Relaxed structures: Cmcm ScSi(001) on Fd-3m LaNi2(100)

5 cells of ScSi(001) on 4 of LaNi2(100), with [010] along [011]; the film is strained by +4.1% and +3.3% in the plane and −1.5% along its normal. The learned potential PET-MAD placed the film on the substrate, for up to three pairs of terminations. DFT then relaxed up to 6 Å on each side of the interface, with the rest of the substrate held and the rest of the film rigid, and the same atoms of each slab alone.

The interface (28 La, 56 Ni, 35 Sc and 35 Si atoms), relaxed in r2SCAN+rVV10:
154
Lattice="-10.2909 0 0 -5.1454 -10.2909 0 0 0 38.4" pbc="T T F"
La -12.866 -5.157 6.962
La -7.72 -5.157 6.962
La -7.72 -0.011 6.962
La -2.575 -0.011 6.962
Ni -10.291 -9.047 8.051
Ni -5.145 -9.047 8.051
Ni -10.291 -6.397 8.057
Ni -5.145 -6.397 8.057
Ni -10.291 -3.902 8.051
Ni -5.145 -3.902 8.051
Ni -10.291 -1.252 8.057
Ni -5.145 -1.252 8.057
La -12.863 -7.728 8.824
La -7.718 -7.728 8.824
La -7.718 -2.583 8.824
La -2.572 -2.583 8.824
Ni -11.631 -5.149 9.717
Ni -8.953 -5.149 9.715
Ni -6.486 -5.149 9.717
Ni -3.808 -5.149 9.715
Ni -8.953 -0.004 9.715
Ni -6.485 -0.003 9.717
Ni -3.808 -0.004 9.715
Ni -1.34 -0.003 9.717
La -10.289 -7.718 10.658
La -5.143 -7.718 10.658
La -10.289 -2.572 10.658
La -5.143 -2.572 10.658
Ni -12.863 -9 11.544
Ni -7.717 -9 11.544
Ni -12.863 -6.438 11.543
Ni -7.717 -6.438 11.543
Ni -7.717 -3.854 11.544
Ni -2.572 -3.854 11.544
Ni -7.717 -1.292 11.543
Ni -2.572 -1.292 11.543
La -10.291 -5.145 12.445
La -5.145 -5.145 12.445
La -5.145 0 12.445
La 0 0 12.445
Ni -11.577 -7.718 13.355
Ni -9.005 -7.718 13.355
Ni -6.432 -7.718 13.355
Ni -3.859 -7.718 13.355
Ni -9.005 -2.573 13.355
Ni -6.432 -2.573 13.355
Ni -3.859 -2.573 13.355
Ni -1.286 -2.573 13.355
La -12.873 -5.185 14.287
La -7.726 -5.101 14.283
La -7.75 -0.006 14.304
La -2.546 -0.002 14.292
Ni -10.304 -8.995 15.137
Ni -5.116 -8.941 15.149
Ni -5.16 -1.296 15.14
Ni -10.278 -6.459 15.163
Ni -5.146 -6.419 15.164
Ni -10.291 -3.867 15.166
Ni -5.132 -3.829 15.168
Ni -10.258 -1.349 15.152
La -7.778 -7.675 16.066
La -2.628 -2.612 16.073
La -12.685 -7.713 16.18
La -7.541 -2.589 16.196
Ni -9.022 -10.287 16.804
Ni -6.345 -10.288 16.821
Ni -9.009 -5.204 16.93
Ni -3.865 -5.085 16.935
Ni -9.031 -0.004 16.872
Ni -11.476 -10.289 16.963
Ni -11.499 -5.256 16.99
Ni -6.355 -5.033 16.996
La -5.182 -7.519 18.007
La -10.333 -2.797 18.033
La -10.121 -7.976 18.504
La -4.968 -2.279 18.509
Ni -12.918 -9.113 18.627
Ni -7.63 -9.121 18.561
Ni -7.771 -1.171 18.627
Ni -2.479 -1.145 18.567
Ni -12.974 -6.46 18.737
Ni -7.622 -6.266 18.706
Ni -2.487 -4.037 18.713
Ni -7.855 -3.846 18.772
Si -8.759 -10.273 20.383
Si -13.754 -8.053 20.441
Si -8.614 -2.197 20.449
Si -8.852 -6.041 20.59
Si -3.712 -4.193 20.608
Sc -11.754 -10.273 20.7
Sc -6.807 -8.118 20.757
Sc -11.704 -5.938 20.757
Sc -6.546 -4.294 20.773
Sc -1.655 -2.127 20.764
Sc -14.642 -10.268 22.305
Si -7.361 -10.265 22.392
Si -12.408 -8.167 22.406
Sc -9.56 -8.202 22.436
Sc -4.385 -6.208 22.409
Sc -9.531 -4.039 22.404
Si -7.266 -2.071 22.412
Sc -4.415 -2.036 22.44
Si -7.395 -6.157 22.506
Si -2.245 -4.082 22.512
Sc -11.864 -10.263 24.218
Si -9.004 -10.271 24.243
Si -14.134 -8.236 24.21
Sc -6.725 -8.226 24.237
Si -8.991 -2.018 24.212
Sc -1.577 -2.009 24.24
Sc -11.872 -6.147 24.27
Si -9.022 -6.138 24.275
Sc -6.727 -4.093 24.269
Si -3.875 -4.115 24.276
Sc -14.738 -10.279 26.049
Si -7.322 -10.253 26.049
Si -12.468 -8.195 26.049
Sc -9.592 -8.221 26.049
Sc -4.447 -6.163 26.049
Si -7.322 -6.137 26.049
Sc -9.592 -4.105 26.049
Si -2.177 -4.079 26.049
Si -7.322 -2.021 26.049
Sc -4.447 -2.047 26.049
Sc -11.835 -10.261 27.837
Si -8.949 -10.27 27.842
Si -14.094 -8.212 27.842
Sc -6.69 -8.203 27.837
Si -8.949 -6.153 27.842
Sc -11.835 -6.145 27.837
Sc -6.69 -4.087 27.837
Si -3.803 -4.095 27.842
Si -8.949 -2.037 27.842
Sc -1.544 -2.028 27.837
Si -7.307 -10.26 29.634
Si -12.453 -8.202 29.634
Si -7.307 -6.144 29.634
Si -2.162 -4.086 29.634
Si -7.307 -2.027 29.634
Sc -14.692 -10.267 29.692
Sc -9.547 -8.208 29.692
Sc -4.402 -6.15 29.692
Sc -9.547 -4.092 29.692
Sc -4.402 -2.034 29.692
Sc -11.946 -10.261 31.375
Sc -6.801 -8.203 31.375
Sc -11.946 -6.145 31.375
Sc -6.801 -4.087 31.375
Sc -1.655 -2.029 31.375
Si -8.741 -10.263 31.53
Si -13.887 -8.205 31.53
Si -8.741 -6.147 31.53
Si -3.596 -4.089 31.53
Si -8.741 -2.031 31.53

The strained slab of Cmcm ScSi(001) alone (35 Sc and 35 Si atoms), relaxed in r2SCAN+rVV10:
70
Lattice="-10.2909 0 0 -5.1454 -10.2909 0 0 0 24" pbc="T T F"
Si -11.629 -10.189 6.45
Si -6.483 -8.131 6.45
Si -11.628 -6.073 6.45
Si -6.483 -4.015 6.45
Si -1.337 -1.957 6.45
Sc -14.838 -10.186 6.617
Sc -9.693 -8.128 6.617
Sc -4.547 -6.07 6.617
Sc -9.692 -4.012 6.617
Sc -4.547 -1.954 6.617
Sc -7.29 -10.187 8.317
Sc -12.435 -8.129 8.318
Sc -7.29 -6.071 8.318
Sc -2.145 -4.012 8.317
Sc -7.29 -1.954 8.318
Si -10.225 -10.183 8.363
Si -5.08 -8.125 8.363
Si -10.225 -6.067 8.363
Si -5.08 -4.009 8.363
Si -10.225 -1.95 8.363
Sc -14.739 -10.185 10.169
Si -11.862 -10.193 10.191
Sc -9.594 -8.127 10.169
Si -6.717 -8.135 10.191
Si -11.862 -6.077 10.191
Sc -4.448 -6.069 10.169
Sc -9.594 -4.011 10.169
Si -6.717 -4.019 10.191
Sc -4.448 -1.953 10.169
Si -1.572 -1.961 10.191
Si -10.196 -10.173 12.002
Sc -7.321 -10.199 12.002
Sc -12.466 -8.141 12.002
Si -5.051 -8.114 12.002
Si -10.196 -6.056 12.002
Sc -7.321 -6.082 12.002
Si -5.051 -3.998 12.002
Sc -2.175 -4.024 12.002
Sc -7.321 -1.966 12.002
Si -10.196 -1.94 12.002
Sc -14.709 -10.18 13.79
Si -11.822 -10.189 13.795
Sc -9.564 -8.122 13.79
Si -6.677 -8.131 13.795
Si -11.822 -6.073 13.795
Sc -4.418 -6.064 13.79
Sc -9.564 -4.006 13.79
Si -6.677 -4.015 13.795
Si -1.532 -1.956 13.795
Sc -4.418 -1.948 13.79
Si -10.181 -10.179 15.587
Sc -7.275 -10.186 15.645
Sc -12.421 -8.128 15.645
Si -5.035 -8.121 15.587
Si -10.181 -6.063 15.587
Sc -7.275 -6.07 15.645
Si -5.035 -4.005 15.587
Sc -2.13 -4.011 15.645
Sc -7.275 -1.953 15.645
Si -10.181 -1.947 15.587
Sc -14.82 -10.181 17.328
Sc -9.675 -8.123 17.328
Sc -4.529 -6.064 17.328
Sc -9.675 -4.006 17.328
Sc -4.529 -1.948 17.328
Si -11.615 -10.183 17.483
Si -6.469 -8.125 17.483
Si -11.615 -6.066 17.483
Si -6.47 -4.008 17.483
Si -1.324 -1.95 17.483

The interface (28 La, 56 Ni, 35 Sc and 35 Si atoms), relaxed in r2SCAN+rVV10:
154
Lattice="-10.2909 0 0 -5.1454 -10.2909 0 0 0 40.32" pbc="T T F"
La -12.882 -7.696 7.412
La -7.737 -7.696 7.412
La -7.737 -2.551 7.412
La -2.591 -2.551 7.412
Ni -12.903 -10.283 7.883
Ni -7.758 -10.283 7.883
Ni -7.758 -5.137 7.883
Ni -2.612 -5.137 7.883
La -10.292 -10.278 9.716
La -5.147 -10.278 9.716
La -10.292 -5.133 9.716
La -5.147 -5.133 9.716
Ni -12.861 -8.934 9.799
Ni -7.716 -8.934 9.799
Ni -12.86 -6.499 9.801
Ni -7.714 -6.499 9.801
Ni -7.716 -3.788 9.799
Ni -2.571 -3.788 9.799
Ni -7.714 -1.354 9.801
Ni -2.569 -1.354 9.801
Ni -11.493 -7.718 11.386
Ni -9.086 -7.718 11.386
Ni -6.347 -7.718 11.386
Ni -3.941 -7.718 11.386
Ni -11.493 -2.573 11.386
Ni -9.086 -2.572 11.386
Ni -6.347 -2.573 11.386
Ni -3.941 -2.572 11.386
La -7.721 -5.147 12.17
La -2.576 -5.147 12.17
La -7.721 -0.002 12.17
La -2.576 -0.002 12.17
Ni -10.292 -9.036 13.101
Ni -5.147 -9.036 13.101
Ni -10.291 -6.399 13.104
Ni -5.146 -6.399 13.104
Ni -10.292 -3.891 13.101
Ni -5.147 -3.891 13.101
Ni -10.291 -1.253 13.104
Ni -5.146 -1.253 13.104
La -12.864 -7.718 13.995
La -7.718 -7.718 13.995
La -7.718 -2.573 13.995
La -2.573 -2.573 13.995
Ni -8.918 -5.163 14.816
Ni -11.654 -5.115 14.818
Ni -11.534 -10.246 14.93
Ni -9.073 -10.214 14.927
Ni -6.374 -5.149 14.918
Ni -3.91 -5.121 14.906
Ni -9.024 -0.06 14.901
Ni -1.272 -0.053 14.944
La -5.182 -7.756 15.746
La -5.132 -2.508 15.809
La -10.281 -2.999 15.995
La -10.245 -7.238 16.057
Ni -7.801 -9.072 16.684
Ni -12.784 -9.033 16.651
Ni -7.646 -6.428 16.671
Ni -12.883 -6.23 16.655
Ni -7.671 -4.041 16.667
Ni -2.653 -3.791 16.674
Ni -7.673 -1.316 16.686
Ni -2.688 -1.157 16.672
La -9.952 -0.064 17.705
La -10.42 -10.207 17.933
La -4.963 -5.192 17.884
Ni -3.888 -7.653 18.158
Ni -11.579 -7.481 18.238
Ni -6.38 -2.797 18.247
Ni -6.474 -7.851 18.253
Ni -9.065 -2.845 18.299
Ni -1.36 -2.26 18.262
Ni -8.966 -7.849 18.526
Ni -3.829 -2.438 18.532
La -12.114 -4.385 19.603
La -7.854 -5.696 19.692
La -7.482 -10.202 19.872
Ni -10.386 -6.658 20.133
Ni -5.251 -7.99 20.188
Ni -5.14 -3.677 20.214
Ni -10.359 -2.051 20.236
La -7.626 -1.862 20.202
La -12.806 -8.229 20.293
Sc -4.605 -5.975 21.94
Si -6.633 -8.073 21.995
Si -6.617 -4.014 22.038
Si -1.459 -2.012 22.035
Sc -14.939 -10.204 22.057
Si -11.577 -10.219 22.092
Sc -9.588 -8.109 22.109
Si -11.63 -6.095 22.068
Sc -4.442 -2.041 22.051
Sc -9.622 -4.003 22.184
Si -5.053 -8.096 23.837
Si -10.091 -10.208 23.922
Sc -7.278 -10.188 23.852
Sc -12.382 -8.147 23.907
Si -10.143 -6.074 23.947
Sc -7.275 -6.061 23.895
Si -5.056 -4.03 23.897
Sc -2.117 -4.042 23.873
Si -10.203 -1.945 23.906
Sc -7.254 -1.948 23.91
Sc -14.724 -10.171 25.679
Si -11.815 -10.2 25.704
Sc -9.543 -8.139 25.701
Si -6.665 -8.137 25.699
Si -11.828 -6.085 25.71
Sc -4.427 -6.082 25.685
Sc -9.566 -4.003 25.702
Si -6.68 -4.024 25.714
Sc -4.412 -1.975 25.689
Si -1.536 -1.967 25.714
Si -10.154 -10.178 27.515
Sc -7.279 -10.204 27.515
Sc -12.424 -8.146 27.515
Si -5.009 -8.12 27.515
Si -10.154 -6.062 27.515
Sc -7.279 -6.088 27.515
Si -5.009 -4.004 27.515
Sc -2.133 -4.03 27.515
Sc -7.279 -1.972 27.515
Si -10.154 -1.945 27.515
Sc -14.667 -10.186 29.303
Si -11.781 -10.195 29.308
Sc -9.522 -8.128 29.303
Si -6.635 -8.136 29.308
Si -11.781 -6.078 29.308
Sc -4.377 -6.069 29.303
Sc -9.522 -4.011 29.303
Si -6.635 -4.02 29.308
Sc -4.377 -1.953 29.303
Si -1.49 -1.962 29.308
Si -10.139 -10.185 31.1
Si -4.994 -8.127 31.1
Si -10.139 -6.069 31.1
Si -4.994 -4.01 31.1
Si -10.139 -1.952 31.1
Sc -7.234 -10.191 31.158
Sc -12.379 -8.133 31.158
Sc -7.234 -6.075 31.158
Sc -2.088 -4.017 31.158
Sc -7.234 -1.959 31.158
Sc -14.778 -10.186 32.841
Sc -9.633 -8.128 32.841
Sc -4.487 -6.07 32.841
Sc -9.633 -4.012 32.841
Sc -4.487 -1.953 32.841
Si -11.573 -10.188 32.995
Si -6.428 -8.13 32.995
Si -11.573 -6.072 32.995
Si -6.428 -4.014 32.995
Si -1.282 -1.956 32.995

The interface (28 La, 56 Ni, 35 Sc and 35 Si atoms), relaxed in r2SCAN+rVV10:
154
Lattice="-10.2909 0 0 -5.1454 -10.2909 0 0 0 38.4" pbc="T T F"
Ni -10.287 -9.006 7.296
Ni -5.142 -9.006 7.296
La -12.864 -7.71 7.337
La -7.719 -7.71 7.337
Ni -10.289 -6.428 7.299
Ni -5.143 -6.428 7.299
Ni -10.287 -3.86 7.296
Ni -5.142 -3.86 7.296
La -7.719 -2.564 7.337
La -2.573 -2.564 7.337
Ni -10.289 -1.283 7.299
Ni -5.143 -1.283 7.299
Ni -14.068 -10.289 8.822
Ni -8.923 -10.289 8.822
Ni -11.656 -5.146 8.823
Ni -8.923 -5.144 8.822
Ni -6.511 -5.146 8.823
Ni -3.778 -5.144 8.822
Ni -6.511 0 8.823
Ni -1.365 0 8.823
La -10.29 -7.72 9.628
La -5.145 -7.72 9.628
La -10.29 -2.575 9.628
La -5.145 -2.575 9.628
Ni -12.861 -8.97 10.549
Ni -7.716 -8.97 10.549
Ni -12.863 -6.466 10.547
Ni -7.718 -6.466 10.547
Ni -7.716 -3.825 10.549
Ni -2.571 -3.825 10.549
Ni -7.718 -1.32 10.547
Ni -2.572 -1.32 10.547
La -10.289 -5.148 11.438
La -5.144 -5.148 11.438
La -10.289 -0.002 11.438
La -5.144 -0.002 11.438
Ni -11.577 -7.718 12.36
Ni -9.005 -7.718 12.36
Ni -6.432 -7.718 12.36
Ni -3.859 -7.718 12.36
Ni -9.005 -2.573 12.36
Ni -6.432 -2.573 12.36
Ni -3.859 -2.573 12.36
Ni -1.286 -2.573 12.36
La -7.718 -5.145 13.27
La -2.573 -5.145 13.27
La -7.718 0 13.27
La -2.573 0 13.27
Ni -10.281 -3.957 14.031
Ni -5.14 -1.198 14.029
Ni -10.283 -8.968 14.084
Ni -10.283 -6.478 14.086
Ni -5.167 -9.07 14.176
Ni -5.168 -6.372 14.174
Ni -5.131 -3.817 14.193
Ni -10.281 -1.34 14.204
La -7.673 -2.621 15.094
La -2.495 -2.521 15.104
La -7.318 -7.723 15.335
La -13.342 -7.72 15.351
Ni -11.692 -10.11 15.859
Ni -8.858 -10.089 15.938
Ni -11.692 -5.35 15.859
Ni -8.85 -5.377 15.941
Ni -3.922 -5.09 16.026
Ni -9.071 -0.062 16.033
Ni -6.373 -5.094 16.11
Ni -1.228 -0.048 16.116
La -10.429 -7.734 16.506
La -10.222 -3.288 16.59
La -5.089 -1.924 16.553
Ni -2.404 -3.854 17.606
Ni -7.547 -1.316 17.605
Ni -7.601 -9.063 17.995
Ni -7.608 -6.404 17.988
Ni -12.953 -9.234 18.099
Ni -12.954 -6.225 18.102
Ni -7.742 -3.847 18.108
Ni -2.609 -1.328 18.116
La -5.032 -7.733 18.206
La -4.984 -4.002 18.521
La -10.143 -1.164 18.508
La -10.185 -9.866 18.644
La -10.196 -5.625 18.667
Si -8.494 -7.742 19.891
Si -8.911 -3.554 20.215
Si -3.764 -1.63 20.226
Si -13.989 -9.666 20.28
Sc -12.062 -7.739 20.344
Si -3.701 -5.814 20.284
Sc -1.779 -3.547 20.285
Sc -6.926 -1.636 20.28
Sc -6.803 -9.864 20.485
Sc -6.807 -5.614 20.477
Si -12.457 -9.8 22.125
Sc -9.607 -9.812 22.108
Si -7.356 -7.737 22.09
Si -12.453 -5.673 22.124
Sc -9.607 -5.665 22.106
Sc -4.471 -3.651 22.114
Sc -9.615 -1.538 22.111
Sc -4.467 -7.739 22.196
Si -7.376 -3.595 22.15
Si -2.233 -1.586 22.156
Si -14.182 -9.808 23.933
Sc -6.784 -9.793 23.911
Sc -11.914 -7.737 23.927
Si -9.071 -7.745 23.906
Sc -6.786 -5.677 23.91
Si -3.889 -5.68 23.933
Sc -11.929 -3.624 23.928
Si -9.059 -3.621 23.931
Sc -6.786 -1.559 23.927
Si -3.915 -1.577 23.934
Si -12.523 -9.782 25.739
Sc -9.648 -9.808 25.739
Sc -4.502 -7.75 25.739
Si -7.378 -7.724 25.739
Si -12.523 -5.666 25.739
Sc -9.648 -5.692 25.739
Si -7.378 -3.608 25.739
Sc -4.502 -3.634 25.739
Sc -9.648 -1.576 25.739
Si -2.232 -1.549 25.739
Si -14.149 -9.799 27.532
Sc -6.745 -9.79 27.527
Sc -11.891 -7.732 27.527
Si -9.004 -7.74 27.532
Sc -6.745 -5.673 27.527
Si -3.858 -5.682 27.532
Sc -11.891 -3.615 27.527
Si -9.004 -3.624 27.532
Sc -6.745 -1.557 27.527
Si -3.858 -1.566 27.532
Si -12.508 -9.789 29.324
Si -7.362 -7.731 29.324
Si -12.508 -5.673 29.324
Si -7.362 -3.614 29.324
Si -2.217 -1.556 29.324
Sc -9.602 -9.795 29.382
Sc -4.457 -7.737 29.382
Sc -9.602 -5.679 29.382
Sc -4.457 -3.621 29.382
Sc -9.602 -1.563 29.382
Sc -6.856 -9.79 31.064
Sc -12.002 -7.732 31.064
Sc -6.856 -5.674 31.064
Sc -12.002 -3.616 31.064
Sc -6.856 -1.558 31.064
Si -13.942 -9.792 31.219
Si -8.796 -7.734 31.219
Si -3.651 -5.676 31.219
Si -8.796 -3.618 31.219
Si -3.651 -1.56 31.219
